Relaxed structures from a DFT study of these cases, among others:
- an antiparallel bilayer of GaSe-type AlS on H-MoTe2 in AbA BaaB stacking; sites lettered from the bottom, anions in capitals, strained to a common lattice
- an antiparallel bilayer of GaSe-type AlS on H-MoTe2 in AbA CbbC stacking; sites lettered from the bottom, anions in capitals, strained to a common lattice
- an antiparallel bilayer of GaSe-type AlS on H-MoTe2 midway between AbA BaaB and AbA CbbC stacking; sites lettered from the bottom, anions in capitals, strained to a common lattice
- an antiparallel bilayer of GaSe-type AlS on H-MoTe2 in AbA AccA stacking; sites lettered from the bottom, anions in capitals, strained to a common lattice
- an antiparallel bilayer of GaSe-type AlS on H-MoTe2 sliding from AbA BaaB to AbA CbbC stacking; sites lettered from the bottom, anions in capitals, strained to a common lattice
- an antiparallel bilayer of GaSe-type AlS on H-MoTe2 with its upper layer shifted 1/6 of the cell's long diagonal from AbA AccA stacking; sites lettered from the bottom, anions in capitals, strained to a common lattice
- an antiparallel bilayer of GaSe-type AlS on H-MoTe2 with its upper layer shifted 5/12 of the cell's long diagonal from AbA AccA stacking; sites lettered from the bottom, anions in capitals, strained to a common lattice
- an antiparallel bilayer of GaSe-type AlS on H-MoTe2 with its upper layer shifted 7/12 of the cell's long diagonal from AbA AccA stacking; sites lettered from the bottom, anions in capitals, strained to a common lattice

They can include metastable forms, forms that only their symmetry keeps from distorting, and reference structures, such as a clean host or a free molecule. Many lattices were held, and may come from another functional.

A free-standing sheet (2 Al and 2 S atoms), relaxed in r2SCAN+rVV10:
4
Lattice="3.102 -1.7785 0 3.102 1.7785 0 0 0 19" pbc="T T F"
S 0.002 0 7.162
Al 2.066 0 8.206
Al 2.066 0 10.794
S 0.002 0 11.838

A free-standing sheet (1 Mo and 2 Te atoms), relaxed in r2SCAN+rVV10:
3
Lattice="3.0718 -1.7735 0 3.0718 1.7735 0 0 0 18" pbc="T T F"
Te 0 0 7.206
Mo 2.048 0 9
Te 0 0 10.794

A free-standing sheet (2 Al and 2 S atoms), relaxed in r2SCAN+rVV10:
4
Lattice="3.0718 -1.7735 0 3.0718 1.7735 0 0 0 19" pbc="T T F"
S 0 0 7.151
Al 2.048 0 8.205
Al 2.048 0 10.795
S 0 0 11.849

A free-standing sheet (2 Al, 1 Mo, 2 S and 2 Te atoms), relaxed in r2SCAN+rVV10:
7
Lattice="3.0718 -1.7735 0 3.0718 1.7735 0 0 0 26" pbc="T T F"
Te 0 0 6.82
Mo 2.048 0 8.614
Te 0 0 10.409
S 0 0 14.447
Al 4.096 0 15.502
Al 4.096 0 18.091
S 0 0 19.146

A free-standing sheet (2 Al, 1 Mo, 2 S and 2 Te atoms), relaxed in r2SCAN+rVV10 with the layers' lateral shift held:
7
Lattice="3.0718 -1.7735 0 3.0718 1.7735 0 0 0 26" pbc="T T F"
Te 0.003 0 6.955
Mo 2.048 0 8.749
Te 6.14 0 10.544
S 1.038 0 14.328
Al 5.13 0 15.383
Al 5.107 0 17.973
S 1.011 0 19.027

A free-standing sheet (2 Al, 1 Mo, 2 S and 2 Te atoms), relaxed in r2SCAN+rVV10:
7
Lattice="3.0718 -1.7735 0 3.0718 1.7735 0 0 0 26" pbc="T T F"
Te 0 0 7.111
Mo 2.048 0 8.904
Te 0 0 10.7
S 2.048 0 14.155
Al 0 0 15.209
Al 0 0 17.798
S 2.048 0 18.853

A free-standing sheet (2 Al, 1 Mo, 2 S and 2 Te atoms), relaxed in r2SCAN+rVV10 with the layers' lateral shift held:
7
Lattice="3.0718 -1.7735 0 3.0718 1.7735 0 0 0 26" pbc="T T F"
Te 6.142 0 7.089
Mo 2.048 0 8.882
Te 0.002 0 10.677
S 2.552 0 14.186
Al 0.506 0 15.24
Al 0.519 0 17.83
S 2.567 0 18.885

A free-standing sheet (2 Al, 1 Mo, 2 S and 2 Te atoms), relaxed in r2SCAN+rVV10 with the layers' lateral shift held:
7
Lattice="3.0718 -1.7735 0 3.0718 1.7735 0 0 0 26" pbc="T T F"
Te 0 0 7.052
Mo 2.048 0 8.846
Te 0 0 10.64
S 3.069 0 14.219
Al 1.021 0 15.273
Al 1.027 0 17.862
S 3.075 0 18.917

A free-standing sheet (2 Al, 1 Mo, 2 S and 2 Te atoms), relaxed in r2SCAN+rVV10 with the layers' lateral shift held:
7
Lattice="3.0718 -1.7735 0 3.0718 1.7735 0 0 0 26" pbc="T T F"
Te 0.001 0 7.06
Mo 2.048 0 8.854
Te 6.142 0 10.649
S 3.586 0 14.207
Al 1.537 0 15.262
Al 1.534 0 17.851
S 3.582 0 18.906

A free-standing sheet (2 Al, 1 Mo, 2 S and 2 Te atoms), relaxed in r2SCAN+rVV10:
7
Lattice="3.0718 -1.7735 0 3.0718 1.7735 0 0 0 26" pbc="T T F"
Te 0 0 7.075
Mo 2.048 0 8.87
Te 0 0 10.664
S 4.096 0 14.18
Al 2.048 0 15.235
Al 2.048 0 17.825
S 4.096 0 18.88

A free-standing sheet (2 Al, 1 Mo, 2 S and 2 Te atoms), relaxed in r2SCAN+rVV10 with the layers' lateral shift held:
7
Lattice="3.0718 -1.7735 0 3.0718 1.7735 0 0 0 26" pbc="T T F"
Te 6.141 0 6.944
Mo 2.048 0 8.738
Te 0.003 0 10.533
S 5.108 0 14.336
Al 3.063 0 15.391
Al 3.081 0 17.981
S 5.13 0 19.035

A free-standing sheet (2 Al and 2 S atoms), relaxed in rev-vdW-DF2:
4
Lattice="3.1102 -1.7832 0 3.1102 1.7832 0 0 0 19" pbc="T T F"
S 0.002 0 7.143
Al 2.071 0 8.205
Al 2.071 0 10.795
S 0.002 0 11.857

A free-standing sheet (1 Mo and 2 Te atoms), relaxed in rev-vdW-DF2:
3
Lattice="3.0697 -1.7723 0 3.0697 1.7723 0 0 0 18" pbc="T T F"
Te 0 0 7.193
Mo 2.046 0 9
Te 0 0 10.807

A free-standing sheet (2 Al and 2 S atoms), relaxed in rev-vdW-DF2:
4
Lattice="3.0697 -1.7723 0 3.0697 1.7723 0 0 0 19" pbc="T T F"
S 0 0 7.126
Al 2.046 0 8.205
Al 2.046 0 10.795
S 0 0 11.874

A free-standing sheet (2 Al, 1 Mo, 2 S and 2 Te atoms), relaxed in rev-vdW-DF2:
7
Lattice="3.0697 -1.7723 0 3.0697 1.7723 0 0 0 26" pbc="T T F"
Te 0 0 6.843
Mo 2.046 0 8.65
Te 0 0 10.46
S 0 0 14.387
Al 4.093 0 15.469
Al 4.093 0 18.059
S 0 0 19.139

A free-standing sheet (2 Al, 1 Mo, 2 S and 2 Te atoms), relaxed in rev-vdW-DF2 with the layers' lateral shift held:
7
Lattice="3.0697 -1.7723 0 3.0697 1.7723 0 0 0 26" pbc="T T F"
Te 0.003 0 6.972
Mo 2.046 0 8.779
Te 6.136 0 10.589
S 1.039 0 14.273
Al 5.129 0 15.354
Al 5.102 0 17.945
S 1.009 0 19.024

A free-standing sheet (2 Al, 1 Mo, 2 S and 2 Te atoms), relaxed in rev-vdW-DF2:
7
Lattice="3.0697 -1.7723 0 3.0697 1.7723 0 0 0 26" pbc="T T F"
Te 0 0 7.127
Mo 2.046 0 8.934
Te 0 0 10.744
S 2.046 0 14.099
Al 0 0 15.181
Al 0 0 17.772
S 2.046 0 18.851

A free-standing sheet (2 Al, 1 Mo, 2 S and 2 Te atoms), relaxed in rev-vdW-DF2 with the layers' lateral shift held:
7
Lattice="3.0697 -1.7723 0 3.0697 1.7723 0 0 0 26" pbc="T T F"
Te 6.138 0 7.103
Mo 2.047 0 8.91
Te 0.001 0 10.72
S 2.549 0 14.132
Al 0.504 0 15.214
Al 0.52 0 17.805
S 2.566 0 18.885

A free-standing sheet (2 Al, 1 Mo, 2 S and 2 Te atoms), relaxed in rev-vdW-DF2 with the layers' lateral shift held:
7
Lattice="3.0697 -1.7723 0 3.0697 1.7723 0 0 0 26" pbc="T T F"
Te -0.001 0 7.07
Mo 2.047 0 8.878
Te 0 0 10.687
S 3.066 0 14.161
Al 1.019 0 15.243
Al 1.027 0 17.834
S 3.074 0 18.914

A free-standing sheet (2 Al, 1 Mo, 2 S and 2 Te atoms), relaxed in rev-vdW-DF2 with the layers' lateral shift held:
7
Lattice="3.0697 -1.7723 0 3.0697 1.7723 0 0 0 26" pbc="T T F"
Te 0.001 0 7.079
Mo 2.047 0 8.887
Te 6.138 0 10.696
S 3.584 0 14.15
Al 1.536 0 15.231
Al 1.533 0 17.823
S 3.579 0 18.902

A free-standing sheet (2 Al, 1 Mo, 2 S and 2 Te atoms), relaxed in rev-vdW-DF2:
7
Lattice="3.0697 -1.7723 0 3.0697 1.7723 0 0 0 26" pbc="T T F"
Te 0 0 7.099
Mo 2.046 0 8.907
Te 0 0 10.715
S 4.093 0 14.12
Al 2.046 0 15.202
Al 2.046 0 17.793
S 4.093 0 18.873

A free-standing sheet (2 Al, 1 Mo, 2 S and 2 Te atoms), relaxed in rev-vdW-DF2 with the layers' lateral shift held:
7
Lattice="3.0697 -1.7723 0 3.0697 1.7723 0 0 0 26" pbc="T T F"
Te 6.137 0 6.96
Mo 2.046 0 8.768
Te 0.003 0 10.577
S 5.104 0 14.281
Al 3.06 0 15.363
Al 3.081 0 17.954
S 5.127 0 19.033

A free-standing sheet (2 Al and 2 S atoms), relaxed in optB86b-vdW:
4
Lattice="3.1059 -1.7807 0 3.1059 1.7807 0 0 0 19" pbc="T T F"
S 0.002 0 7.139
Al 2.068 0 8.206
Al 2.068 0 10.794
S 0.002 0 11.861

A free-standing sheet (1 Mo and 2 Te atoms), relaxed in optB86b-vdW:
3
Lattice="3.0657 -1.77 0 3.0657 1.77 0 0 0 18" pbc="T T F"
Te 0 0 7.192
Mo 2.044 0 9
Te 0 0 10.808

A free-standing sheet (2 Al and 2 S atoms), relaxed in optB86b-vdW:
4
Lattice="3.0657 -1.77 0 3.0657 1.77 0 0 0 19" pbc="T T F"
S 0 0 7.122
Al 2.044 0 8.205
Al 2.044 0 10.795
S 0 0 11.878

A free-standing sheet (2 Al, 1 Mo, 2 S and 2 Te atoms), relaxed in optB86b-vdW:
7
Lattice="3.0657 -1.77 0 3.0657 1.77 0 0 0 26" pbc="T T F"
Te 0 0 6.838
Mo 2.044 0 8.646
Te 0 0 10.457
S 0 0 14.385
Al 4.088 0 15.47
Al 4.088 0 18.061
S 0 0 19.143

A free-standing sheet (2 Al, 1 Mo, 2 S and 2 Te atoms), relaxed in optB86b-vdW with the layers' lateral shift held:
7
Lattice="3.0657 -1.77 0 3.0657 1.77 0 0 0 26" pbc="T T F"
Te 0.003 0 6.966
Mo 2.044 0 8.774
Te 6.128 0 10.585
S 1.038 0 14.272
Al 5.123 0 15.357
Al 5.095 0 17.947
S 1.007 0 19.03

A free-standing sheet (2 Al, 1 Mo, 2 S and 2 Te atoms), relaxed in optB86b-vdW:
7
Lattice="3.0657 -1.77 0 3.0657 1.77 0 0 0 26" pbc="T T F"
Te 0 0 7.12
Mo 2.044 0 8.928
Te 0 0 10.738
S 2.044 0 14.099
Al 0 0 15.184
Al 0 0 17.775
S 2.044 0 18.858

A free-standing sheet (2 Al, 1 Mo, 2 S and 2 Te atoms), relaxed in optB86b-vdW with the layers' lateral shift held:
7
Lattice="3.0657 -1.77 0 3.0657 1.77 0 0 0 26" pbc="T T F"
Te 6.13 0 7.094
Mo 2.044 0 8.902
Te 0.001 0 10.713
S 2.546 0 14.133
Al 0.504 0 15.218
Al 0.519 0 17.809
S 2.563 0 18.892

A free-standing sheet (2 Al, 1 Mo, 2 S and 2 Te atoms), relaxed in optB86b-vdW with the layers' lateral shift held:
7
Lattice="3.0657 -1.77 0 3.0657 1.77 0 0 0 26" pbc="T T F"
Te -0.001 0 7.062
Mo 2.044 0 8.87
Te 0 0 10.68
S 3.062 0 14.162
Al 1.018 0 15.247
Al 1.026 0 17.838
S 3.07 0 18.921

A free-standing sheet (2 Al, 1 Mo, 2 S and 2 Te atoms), relaxed in optB86b-vdW with the layers' lateral shift held:
7
Lattice="3.0657 -1.77 0 3.0657 1.77 0 0 0 26" pbc="T T F"
Te 0.001 0 7.07
Mo 2.044 0 8.879
Te 6.13 0 10.688
S 3.58 0 14.151
Al 1.535 0 15.236
Al 1.53 0 17.827
S 3.574 0 18.91

A free-standing sheet (2 Al, 1 Mo, 2 S and 2 Te atoms), relaxed in optB86b-vdW:
7
Lattice="3.0657 -1.77 0 3.0657 1.77 0 0 0 26" pbc="T T F"
Te 0 0 7.088
Mo 2.044 0 8.897
Te 0 0 10.706
S 4.088 0 14.123
Al 2.044 0 15.208
Al 2.044 0 17.799
S 4.088 0 18.882

A free-standing sheet (2 Al, 1 Mo, 2 S and 2 Te atoms), relaxed in optB86b-vdW with the layers' lateral shift held:
7
Lattice="3.0657 -1.77 0 3.0657 1.77 0 0 0 26" pbc="T T F"
Te 6.129 0 6.955
Mo 2.044 0 8.763
Te 0.003 0 10.573
S 5.097 0 14.28
Al 3.056 0 15.365
Al 3.077 0 17.956
S 5.121 0 19.038

A free-standing sheet (2 Al and 2 S atoms), relaxed in LDA with the lattice free:
4
Lattice="3.0426 -1.7566 0 3.0426 1.7566 0 0 0 19" pbc="T T F"
S 0 0 7.142
Al 2.028 0 8.214
Al 2.028 0 10.786
S 0 0 11.858

A free-standing sheet (2 Al and 2 S atoms), relaxed in LDA:
4
Lattice="3.0639 -1.7566 0 3.0639 1.7566 0 0 0 19" pbc="T T F"
S 0.002 0 7.148
Al 2.04 0 8.214
Al 2.04 0 10.786
S 0.002 0 11.852

A free-standing sheet (1 Mo and 2 Te atoms), relaxed in LDA:
3
Lattice="3.0212 -1.7443 0 3.0212 1.7443 0 0 0 18" pbc="T T F"
Te 0 0 7.209
Mo 2.014 0 9
Te 0 0 10.791

A free-standing sheet (2 Al and 2 S atoms), relaxed in LDA:
4
Lattice="3.0212 -1.7443 0 3.0212 1.7443 0 0 0 19" pbc="T T F"
S 0 0 7.129
Al 2.014 0 8.213
Al 2.014 0 10.787
S 0 0 11.871

A free-standing sheet (2 Al, 1 Mo, 2 S and 2 Te atoms), relaxed in LDA:
7
Lattice="3.0212 -1.7443 0 3.0212 1.7443 0 0 0 26" pbc="T T F"
Te 0 0 6.868
Mo 2.014 0 8.659
Te 0 0 10.452
S 0 0 14.37
Al 4.028 0 15.457
Al 4.028 0 18.032
S 0 0 19.116

A free-standing sheet (2 Al, 1 Mo, 2 S and 2 Te atoms), relaxed in LDA with the layers' lateral shift held:
7
Lattice="3.0212 -1.7443 0 3.0212 1.7443 0 0 0 26" pbc="T T F"
Te 0.002 0 7.01
Mo 2.014 0 8.801
Te 6.04 0 10.594
S 1.02 0 14.246
Al 5.046 0 15.333
Al 5.024 0 17.908
S 0.995 0 18.992

A free-standing sheet (2 Al, 1 Mo, 2 S and 2 Te atoms), relaxed in LDA:
7
Lattice="3.0212 -1.7443 0 3.0212 1.7443 0 0 0 26" pbc="T T F"
Te 0 0 7.213
Mo 2.014 0 9.004
Te 0 0 10.798
S 2.014 0 14.037
Al 0 0 15.125
Al 0 0 17.701
S 2.014 0 18.785

A free-standing sheet (2 Al, 1 Mo, 2 S and 2 Te atoms), relaxed in LDA with the layers' lateral shift held:
7
Lattice="3.0212 -1.7443 0 3.0212 1.7443 0 0 0 26" pbc="T T F"
Te 6.041 0 7.179
Mo 2.014 0 8.97
Te 0.001 0 10.764
S 2.507 0 14.078
Al 0.494 0 15.165
Al 0.514 0 17.741
S 2.528 0 18.825

A free-standing sheet (2 Al, 1 Mo, 2 S and 2 Te atoms), relaxed in LDA with the layers' lateral shift held:
7
Lattice="3.0212 -1.7443 0 3.0212 1.7443 0 0 0 26" pbc="T T F"
Te 6.042 0 7.133
Mo 2.014 0 8.924
Te 0 0 10.718
S 3.015 0 14.117
Al 1.001 0 15.204
Al 1.013 0 17.78
S 3.027 0 18.864

A free-standing sheet (2 Al, 1 Mo, 2 S and 2 Te atoms), relaxed in LDA with the layers' lateral shift held:
7
Lattice="3.0212 -1.7443 0 3.0212 1.7443 0 0 0 26" pbc="T T F"
Te 0.001 0 7.138
Mo 2.014 0 8.93
Te 6.042 0 10.722
S 3.526 0 14.108
Al 1.511 0 15.196
Al 1.51 0 17.772
S 3.524 0 18.856

A free-standing sheet (2 Al, 1 Mo, 2 S and 2 Te atoms), relaxed in LDA:
7
Lattice="3.0212 -1.7443 0 3.0212 1.7443 0 0 0 26" pbc="T T F"
Te 0 0 7.161
Mo 2.014 0 8.953
Te 0 0 10.745
S 4.028 0 14.076
Al 2.014 0 15.164
Al 2.014 0 17.74
S 4.028 0 18.824

A free-standing sheet (2 Al, 1 Mo, 2 S and 2 Te atoms), relaxed in LDA with the layers' lateral shift held:
7
Lattice="3.0212 -1.7443 0 3.0212 1.7443 0 0 0 26" pbc="T T F"
Te 6.041 0 6.996
Mo 2.014 0 8.787
Te 0.002 0 10.58
S 5.027 0 14.256
Al 3.015 0 15.343
Al 3.028 0 17.918
S 5.043 0 19.002

A free-standing sheet (2 Al, 1 Mo, 2 S and 2 Te atoms), relaxed in r2SCAN+rVV10 with the layers' lateral shift held:
7
Lattice="3.0718 -1.7735 0 3.0718 1.7735 0 0 0 26" pbc="T T F"
Te 3.071 1.771 7.017
Mo 2.048 0 8.811
Te 3.072 -1.77 10.606
S 3.069 0.431 14.272
Al 1.022 0.434 15.326
Al 1.026 0.454 17.916
S 3.074 0.455 18.971
